Relaxed structures from a DFT study of the N vacancy at the threading edge (a-type) dislocation in AlN (P63mc)

They can include metastable forms and reference structures, such as a clean host or a free molecule. Learned potentials proposed many of the starting structures, and made any amorphous part.

The defect in the dipole's cell (Al340N339, charge +1), relaxed in r2SCAN:
679
Lattice="26.4386 0 -0.0002 1.6211 26.9622 -0.0001 0 0 9.9566" pbc="T T T"
Al 20.665 18.683 0.236
N 6.068 8.89 1.838
N 8.92 9.114 1.818
N 7.417 11.687 1.848
N 15.739 0.236 1.9
N 19.004 0.151 1.898
N 22.26 0.176 1.899
N 25.561 0.308 1.896
N 12.417 0.419 1.898
N 2.44 0.472 1.895
N 5.767 0.637 1.899
N 9.076 0.667 1.904
N 17.418 2.843 1.895
N 20.633 2.811 1.893
N 23.861 2.861 1.893
N 0.69 2.988 1.893
N 14.171 2.957 1.898
N 3.999 3.16 1.896
N 10.848 3.165 1.89
N 7.379 3.372 1.907
N 19.074 5.493 1.888
N 22.223 5.493 1.887
N 15.932 5.573 1.889
N 25.391 5.572 1.889
N 2.148 5.726 1.892
N 12.784 5.73 1.881
N 5.376 5.958 1.898
N 8.537 6.449 1.885
N 17.608 8.233 1.881
N 20.651 8.178 1.88
N 23.701 8.223 1.879
N 14.598 8.375 1.882
N 26.724 8.362 1.878
N 3.243 8.575 1.872
N 11.644 8.559 1.875
N 19.159 10.902 1.873
N 22.145 10.892 1.873
N 16.202 11.047 1.877
N 25.111 11.023 1.874
N 1.597 11.243 1.874
N 13.28 11.258 1.877
N 4.492 11.495 1.863
N 10.439 11.596 1.858
N 20.649 13.558 1.864
N 17.719 13.698 1.872
N 23.586 13.666 1.869
N 26.487 13.917 1.875
N 14.821 13.95 1.878
N 2.967 14.141 1.871
N 11.925 14.204 1.871
N 5.919 14.31 1.865
N 8.935 14.326 1.865
N 19.219 16.288 1.858
N 22.079 16.255 1.855
N 16.37 16.627 1.879
N 24.927 16.58 1.875
N 1.423 16.796 1.875
N 13.443 16.851 1.876
N 4.399 16.953 1.874
N 7.425 17.017 1.873
N 10.454 16.982 1.874
N 23.173 19.228 1.866
N 18.11 19.268 1.871
N 26.174 19.425 1.879
N 15.104 19.484 1.882
N 2.784 19.575 1.881
N 12.055 19.622 1.883
N 5.872 19.669 1.881
N 8.97 19.686 1.881
N 20.609 21.661 1.917
N 24.096 21.922 1.902
N 17.132 21.978 1.905
N 27.403 22.113 1.894
N 13.836 22.194 1.896
N 4.206 22.257 1.891
N 7.418 22.333 1.89
N 10.616 22.312 1.892
N 22.265 24.435 1.907
N 18.964 24.466 1.908
N 25.604 24.599 1.9
N 15.619 24.682 1.901
N 2.483 24.773 1.895
N 5.776 24.92 1.895
N 12.301 24.895 1.898
N 9.042 24.981 1.896
Al 15.777 2.045 2.476
Al 19.019 1.963 2.475
Al 22.255 1.985 2.475
Al 25.522 2.104 2.475
Al 12.49 2.202 2.482
Al 2.381 2.266 2.474
Al 5.723 2.45 2.473
Al 9.076 2.5 2.476
Al 17.482 4.644 2.478
Al 20.647 4.611 2.476
Al 23.825 4.659 2.475
Al 0.59 4.78 2.475
Al 14.33 4.753 2.483
Al 3.83 4.954 2.473
Al 7.165 5.205 2.467
Al 19.113 7.286 2.478
Al 22.19 7.286 2.477
Al 16.056 7.37 2.481
Al 25.26 7.366 2.478
Al 1.851 7.515 2.478
Al 13.041 7.523 2.488
Al 4.802 7.722 2.474
Al 10.039 7.808 2.486
Al 7.569 8.059 2.45
Al 17.64 10.019 2.479
Al 20.65 9.96 2.478
Al 23.665 10.008 2.477
Al 14.672 10.172 2.478
Al 26.643 10.155 2.476
Al 3.134 10.371 2.471
Al 11.736 10.388 2.469
Al 6.017 10.646 2.466
Al 8.902 10.8 2.465
Al 19.149 12.67 2.478
Al 22.146 12.659 2.477
Al 16.197 12.832 2.477
Al 25.108 12.804 2.475
Al 1.582 13.04 2.472
Al 13.287 13.066 2.472
Al 4.494 13.271 2.471
Al 7.428 13.43 2.472
Al 10.4 13.351 2.474
Al 20.641 15.293 2.484
Al 23.598 15.427 2.481
Al 17.696 15.464 2.482
Al 26.472 15.712 2.473
Al 14.825 15.752 2.474
Al 2.96 15.927 2.473
Al 11.91 15.982 2.475
Al 5.927 16.079 2.473
Al 8.93 16.096 2.474
Al 19.313 18.023 2.463
Al 21.979 17.982 2.465
Al 16.498 18.421 2.473
Al 24.783 18.367 2.469
Al 1.317 18.583 2.473
Al 13.529 18.637 2.475
Al 4.355 18.734 2.473
Al 7.424 18.796 2.473
Al 10.492 18.763 2.474
Al 18.704 20.998 2.473
Al 22.526 20.95 2.475
Al 25.836 21.189 2.471
Al 15.4 21.255 2.472
Al 2.632 21.353 2.471
Al 12.186 21.405 2.473
Al 5.831 21.453 2.472
Al 9.007 21.471 2.472
Al 20.611 23.562 2.463
Al 23.985 23.719 2.474
Al 17.233 23.777 2.474
Al 27.312 23.898 2.474
Al 4.163 24.045 2.473
Al 13.908 23.988 2.474
Al 7.418 24.126 2.473
Al 10.649 24.106 2.473
Al 18.982 26.301 2.474
Al 22.255 26.269 2.474
Al 25.563 26.399 2.475
Al 15.663 26.484 2.476
Al 2.439 26.563 2.474
Al 5.754 26.719 2.472
Al 12.32 26.702 2.473
Al 9.045 26.789 2.472
Al 11.316 4.816 2.576
N 7.52 8.026 4.313
N 6.014 10.629 4.34
N 8.894 10.778 4.319
N 7.431 13.415 4.346
N 19.253 18.034 4.315
N 22.051 17.979 4.31
N 19.02 1.979 4.384
N 22.256 2.004 4.382
N 15.774 2.067 4.385
N 25.521 2.127 4.381
N 12.478 2.24 4.388
N 2.378 2.292 4.383
N 5.724 2.477 4.391
N 9.081 2.53 4.398
N 20.647 4.62 4.377
N 17.484 4.652 4.378
N 23.823 4.672 4.376
N 0.582 4.794 4.377
N 14.322 4.769 4.379
N 11.186 4.929 4.354
N 3.816 4.964 4.379
N 7.148 5.208 4.388
N 19.114 7.286 4.37
N 22.187 7.287 4.369
N 16.061 7.363 4.371
N 25.252 7.363 4.367
N 1.831 7.501 4.364
N 13.057 7.505 4.367
N 4.765 7.695 4.355
N 10.072 7.721 4.362
N 17.635 10.011 4.366
N 20.648 9.958 4.365
N 23.667 10.002 4.364
N 26.648 10.14 4.363
N 14.666 10.155 4.366
N 3.138 10.35 4.36
N 11.729 10.357 4.367
N 19.144 12.667 4.361
N 22.147 12.657 4.36
N 16.184 12.817 4.363
N 25.12 12.789 4.361
N 1.595 13.018 4.362
N 13.272 13.042 4.366
N 4.504 13.255 4.355
N 10.386 13.331 4.351
N 20.639 15.307 4.356
N 23.605 15.415 4.357
N 17.69 15.456 4.361
N 14.814 15.729 4.366
N 26.484 15.689 4.362
N 2.97 15.911 4.363
N 11.9 15.965 4.362
N 5.933 16.07 4.359
N 8.927 16.087 4.359
N 24.813 18.345 4.352
N 16.476 18.403 4.36
N 1.324 18.573 4.369
N 13.523 18.627 4.37
N 4.357 18.732 4.369
N 7.425 18.796 4.369
N 10.492 18.76 4.369
N 22.456 20.906 4.422
N 18.754 20.976 4.417
N 25.805 21.193 4.396
N 15.423 21.261 4.395
N 2.62 21.366 4.384
N 12.196 21.415 4.383
N 5.829 21.465 4.379
N 9.011 21.482 4.379
N 20.606 23.594 4.386
N 23.972 23.732 4.392
N 17.239 23.797 4.392
N 27.304 23.92 4.386
N 13.911 24.01 4.389
N 4.162 24.068 4.384
N 7.42 24.146 4.383
N 10.651 24.124 4.384
N 18.976 26.324 4.389
N 22.256 26.289 4.389
N 25.561 26.422 4.386
N 15.66 26.511 4.388
N 2.438 26.591 4.384
N 5.757 26.746 4.386
N 12.319 26.729 4.39
N 9.047 26.813 4.388
Al 10.846 3.227 4.949
Al 12.758 5.73 4.943
Al 5.35 5.966 4.941
Al 8.496 6.519 4.926
Al 6.06 8.866 4.948
Al 8.9 9.064 4.935
Al 19.004 0.182 4.964
Al 22.268 0.21 4.963
Al 15.731 0.272 4.962
Al 25.566 0.341 4.963
Al 2.442 0.504 4.962
Al 12.41 0.457 4.961
Al 5.767 0.665 4.96
Al 9.071 0.691 4.959
Al 20.636 2.831 4.962
Al 17.419 2.863 4.962
Al 23.864 2.885 4.96
Al 0.689 3.013 4.959
Al 14.169 2.982 4.955
Al 3.994 3.185 4.957
Al 7.37 3.396 4.954
Al 19.076 5.5 4.962
Al 22.223 5.502 4.961
Al 15.934 5.578 4.959
Al 25.388 5.582 4.958
Al 2.136 5.732 4.952
Al 17.606 8.226 4.965
Al 20.651 8.175 4.964
Al 23.702 8.218 4.963
Al 14.596 8.364 4.966
Al 26.722 8.35 4.962
Al 11.629 8.528 4.958
Al 3.235 8.554 4.96
Al 19.153 10.891 4.968
Al 22.148 10.882 4.967
Al 16.188 11.027 4.966
Al 25.122 11.004 4.965
Al 1.611 11.218 4.961
Al 13.263 11.231 4.962
Al 4.503 11.473 4.957
Al 10.412 11.562 4.958
Al 7.421 11.66 4.954
Al 20.647 13.547 4.973
Al 23.602 13.642 4.969
Al 17.701 13.675 4.97
Al 14.797 13.92 4.964
Al 26.51 13.887 4.963
Al 2.986 14.117 4.962
Al 11.9 14.177 4.964
Al 5.93 14.292 4.96
Al 8.928 14.31 4.959
Al 22.099 16.237 4.978
Al 19.202 16.276 4.979
Al 24.957 16.548 4.966
Al 16.34 16.597 4.968
Al 1.44 16.774 4.966
Al 13.424 16.828 4.968
Al 4.41 16.94 4.965
Al 7.426 17.008 4.963
Al 10.446 16.97 4.965
Al 18.018 19.241 4.983
Al 23.281 19.185 4.982
Al 26.197 19.41 4.972
Al 15.082 19.471 4.973
Al 2.791 19.572 4.968
Al 12.048 19.618 4.968
Al 5.875 19.671 4.966
Al 8.969 19.687 4.966
Al 20.582 21.806 5.01
Al 17.121 22.015 4.987
Al 24.096 21.954 4.994
Al 27.403 22.136 4.973
Al 13.832 22.214 4.971
Al 4.207 22.275 4.967
Al 7.419 22.347 4.965
Al 10.615 22.326 4.966
Al 18.95 24.519 4.966
Al 22.272 24.484 4.967
Al 25.61 24.633 4.969
Al 15.609 24.718 4.968
Al 2.488 24.804 4.966
Al 5.779 24.946 4.964
Al 12.294 24.92 4.964
Al 9.041 25.002 4.963
Al 20.671 18.788 5.1
N 3.243 8.574 6.85
N 6.069 8.889 6.816
N 8.92 9.114 6.796
N 4.492 11.494 6.841
N 10.439 11.595 6.836
N 7.417 11.686 6.826
N 20.649 13.578 6.845
N 17.719 13.705 6.849
N 23.588 13.669 6.846
N 2.97 14.138 6.849
N 11.923 14.203 6.849
N 5.92 14.31 6.843
N 8.935 14.326 6.844
N 19.213 16.332 6.845
N 22.092 16.287 6.84
N 15.736 0.244 6.878
N 19.003 0.158 6.877
N 22.263 0.182 6.876
N 25.561 0.308 6.874
N 12.417 0.42 6.876
N 2.44 0.472 6.873
N 5.767 0.638 6.877
N 9.076 0.668 6.882
N 17.418 2.846 6.873
N 20.634 2.814 6.871
N 23.862 2.864 6.871
N 0.69 2.988 6.871
N 14.17 2.959 6.876
N 3.999 3.16 6.874
N 10.848 3.166 6.869
N 7.378 3.372 6.885
N 19.074 5.494 6.866
N 22.223 5.495 6.866
N 15.932 5.575 6.868
N 25.392 5.573 6.867
N 2.148 5.726 6.87
N 12.783 5.731 6.859
N 5.376 5.958 6.877
N 8.537 6.448 6.863
N 17.608 8.235 6.859
N 20.651 8.181 6.858
N 23.701 8.224 6.858
N 14.598 8.376 6.86
N 26.724 8.362 6.856
N 11.643 8.559 6.853
N 19.16 10.909 6.852
N 22.144 10.898 6.851
N 16.202 11.049 6.855
N 25.111 11.023 6.852
N 1.599 11.241 6.852
N 13.279 11.257 6.855
N 14.817 13.947 6.856
N 26.492 13.911 6.853
N 16.351 16.622 6.857
N 24.951 16.57 6.854
N 1.433 16.793 6.855
N 13.436 16.849 6.855
N 4.404 16.953 6.852
N 7.425 17.017 6.851
N 10.451 16.982 6.853
N 20.677 19.008 6.853
N 23.322 19.207 6.855
N 17.986 19.263 6.859
N 26.222 19.423 6.856
N 15.064 19.485 6.859
N 2.8 19.576 6.858
N 12.041 19.624 6.86
N 5.876 19.67 6.859
N 8.967 19.687 6.859
N 20.587 21.785 6.905
N 24.074 21.915 6.893
N 17.136 21.983 6.889
N 27.4 22.113 6.875
N 13.835 22.196 6.876
N 4.206 22.258 6.869
N 7.418 22.334 6.868
N 10.615 22.313 6.87
N 18.957 24.492 6.886
N 22.264 24.457 6.885
N 25.6 24.597 6.879
N 15.619 24.685 6.88
N 2.482 24.773 6.874
N 5.776 24.921 6.873
N 12.301 24.896 6.877
N 9.042 24.981 6.875
Al 7.165 5.205 7.446
Al 7.569 8.059 7.428
Al 3.135 10.37 7.449
Al 11.735 10.387 7.447
Al 6.017 10.645 7.445
Al 8.902 10.799 7.443
Al 4.495 13.27 7.449
Al 22.436 20.868 7.406
Al 18.745 20.961 7.422
Al 25.823 21.18 7.442
Al 15.404 21.251 7.446
Al 2.631 21.353 7.448
Al 12.185 21.406 7.45
Al 5.831 21.454 7.45
Al 15.775 2.05 7.455
Al 19.02 1.967 7.454
Al 22.256 1.988 7.453
Al 25.522 2.104 7.453
Al 12.49 2.203 7.46
Al 2.381 2.266 7.452
Al 5.723 2.45 7.451
Al 9.076 2.5 7.455
Al 17.482 4.646 7.456
Al 20.647 4.612 7.454
Al 23.826 4.661 7.454
Al 0.59 4.781 7.453
Al 14.329 4.755 7.461
Al 3.83 4.953 7.451
Al 19.113 7.288 7.456
Al 22.19 7.287 7.456
Al 16.057 7.372 7.459
Al 25.259 7.367 7.456
Al 1.851 7.515 7.456
Al 13.041 7.523 7.466
Al 4.802 7.722 7.453
Al 10.039 7.808 7.465
Al 17.641 10.022 7.456
Al 20.65 9.964 7.455
Al 23.664 10.01 7.455
Al 14.673 10.173 7.456
Al 26.643 10.155 7.454
Al 19.151 12.68 7.455
Al 22.144 12.668 7.454
Al 16.198 12.835 7.454
Al 25.109 12.805 7.453
Al 1.585 13.036 7.451
Al 13.285 13.063 7.45
Al 7.429 13.429 7.45
Al 10.399 13.35 7.452
Al 20.642 15.329 7.453
Al 23.601 15.433 7.451
Al 17.698 15.476 7.451
Al 14.817 15.746 7.454
Al 26.484 15.703 7.453
Al 2.967 15.924 7.452
Al 11.905 15.98 7.454
Al 5.929 16.078 7.452
Al 8.929 16.096 7.452
Al 22.05 18.029 7.471
Al 19.264 18.086 7.474
Al 16.447 18.417 7.458
Al 24.847 18.357 7.457
Al 1.342 18.581 7.454
Al 13.508 18.636 7.455
Al 4.363 18.734 7.452
Al 7.425 18.796 7.452
Al 10.485 18.763 7.453
Al 9.007 21.472 7.45
Al 20.606 23.602 7.457
Al 23.971 23.71 7.452
Al 17.239 23.779 7.453
Al 27.308 23.897 7.452
Al 4.162 24.045 7.451
Al 13.909 23.989 7.452
Al 7.418 24.127 7.451
Al 10.649 24.106 7.452
Al 18.977 26.313 7.453
Al 22.258 26.279 7.453
Al 25.561 26.398 7.453
Al 15.663 26.486 7.454
Al 2.438 26.563 7.452
Al 5.754 26.719 7.451
Al 12.32 26.703 7.452
Al 9.045 26.79 7.45
Al 11.315 4.817 7.555
N 11.186 4.929 9.332
N 19.114 7.285 9.348
N 22.187 7.287 9.347
N 16.06 7.362 9.349
N 25.252 7.362 9.345
N 1.831 7.501 9.342
N 13.057 7.505 9.345
N 4.765 7.694 9.334
N 10.072 7.721 9.34
N 7.52 8.026 9.291
N 17.634 10.009 9.343
N 20.648 9.956 9.343
N 23.668 10 9.342
N 26.649 10.139 9.341
N 14.665 10.154 9.344
N 3.138 10.35 9.339
N 11.729 10.357 9.345
N 6.014 10.629 9.319
N 8.894 10.778 9.298
N 19.141 12.663 9.338
N 22.149 12.653 9.337
N 16.181 12.812 9.341
N 25.123 12.785 9.339
N 1.596 13.018 9.342
N 13.271 13.041 9.345
N 4.504 13.255 9.334
N 10.385 13.331 9.33
N 7.431 13.415 9.324
N 20.639 15.295 9.327
N 17.679 15.443 9.332
N 23.614 15.403 9.33
N 14.812 15.728 9.347
N 26.484 15.689 9.344
N 2.97 15.912 9.342
N 11.899 15.965 9.341
N 5.933 16.07 9.338
N 8.927 16.087 9.338
N 19.242 18.009 9.345
N 22.055 17.956 9.339
N 4.357 18.732 9.349
N 7.425 18.796 9.348
N 10.491 18.761 9.349
N 19.019 1.979 9.363
N 22.256 2.003 9.361
N 15.774 2.067 9.364
N 25.521 2.127 9.36
N 12.478 2.24 9.366
N 2.378 2.292 9.361
N 5.724 2.477 9.369
N 9.081 2.53 9.376
N 20.647 4.62 9.355
N 17.484 4.652 9.356
N 23.823 4.671 9.355
N 0.583 4.793 9.355
N 14.322 4.768 9.358
N 3.816 4.964 9.357
N 7.148 5.208 9.366
N 24.813 18.346 9.35
N 16.471 18.403 9.353
N 1.324 18.574 9.352
N 13.521 18.627 9.352
N 22.448 20.905 9.374
N 18.753 20.974 9.378
N 25.804 21.192 9.37
N 15.423 21.261 9.371
N 2.62 21.365 9.362
N 12.196 21.414 9.362
N 5.829 21.465 9.357
N 9.011 21.482 9.357
N 20.607 23.591 9.39
N 23.971 23.736 9.371
N 17.24 23.799 9.372
N 27.304 23.921 9.365
N 13.911 24.011 9.368
N 4.162 24.068 9.362
N 7.42 24.146 9.362
N 10.651 24.124 9.363
N 18.977 26.323 9.371
N 22.256 26.289 9.37
N 25.561 26.423 9.364
N 15.66 26.512 9.367
N 2.438 26.592 9.363
N 5.757 26.746 9.365
N 12.319 26.729 9.369
N 9.047 26.813 9.366
Al 19.004 0.181 9.942
Al 22.268 0.209 9.941
Al 15.731 0.27 9.941
Al 25.566 0.341 9.94
Al 2.442 0.504 9.94
Al 12.41 0.457 9.939
Al 5.767 0.665 9.938
Al 9.071 0.691 9.938
Al 20.636 2.831 9.94
Al 17.419 2.862 9.94
Al 23.864 2.885 9.939
Al 0.689 3.013 9.937
Al 14.169 2.981 9.934
Al 3.994 3.185 9.935
Al 10.846 3.227 9.927
Al 7.37 3.396 9.933
Al 19.076 5.5 9.94
Al 22.223 5.502 9.939
Al 15.934 5.578 9.938
Al 25.388 5.581 9.936
Al 2.136 5.732 9.931
Al 12.758 5.73 9.921
Al 5.35 5.966 9.92
Al 8.495 6.519 9.905
Al 17.606 8.225 9.943
Al 20.651 8.174 9.943
Al 23.702 8.216 9.941
Al 26.722 8.35 9.94
Al 14.595 8.363 9.944
Al 11.629 8.528 9.936
Al 3.235 8.553 9.938
Al 6.06 8.866 9.926
Al 8.9 9.064 9.913
Al 19.153 10.887 9.945
Al 22.149 10.878 9.945
Al 16.186 11.025 9.944
Al 25.123 11.002 9.943
Al 1.611 11.218 9.94
Al 13.263 11.231 9.941
Al 4.503 11.473 9.936
Al 10.412 11.562 9.937
Al 7.421 11.66 9.933
Al 20.647 13.539 9.946
Al 23.605 13.636 9.945
Al 17.697 13.668 9.946
Al 14.796 13.919 9.942
Al 26.509 13.887 9.941
Al 2.986 14.117 9.94
Al 11.9 14.177 9.942
Al 5.93 14.292 9.939
Al 8.928 14.31 9.938
Al 19.193 16.245 9.945
Al 22.104 16.209 9.946
Al 24.953 16.547 9.943
Al 16.342 16.595 9.944
Al 1.439 16.774 9.945
Al 13.424 16.828 9.946
Al 4.41 16.94 9.944
Al 7.426 17.008 9.942
Al 10.445 16.97 9.944
Al 23.259 19.201 9.928
Al 18.031 19.25 9.935
Al 26.195 19.414 9.95
Al 2.791 19.573 9.948
Al 12.047 19.619 9.948
Al 5.875 19.671 9.945
Al 8.969 19.687 9.945
Al 20.598 21.765 9.939
Al 17.127 22.012 9.944
Al 24.091 21.951 9.94
Al 27.402 22.136 9.945
Al 13.833 22.214 9.945
Al 4.207 22.275 9.944
Al 7.419 22.347 9.943
Al 10.615 22.326 9.944
Al 18.952 24.513 9.945
Al 22.272 24.481 9.945
Al 25.61 24.634 9.944
Al 15.609 24.717 9.944
Al 2.488 24.804 9.944
Al 5.779 24.946 9.942
Al 12.294 24.92 9.942
Al 9.041 25.002 9.941
Al 15.082 19.474 9.95
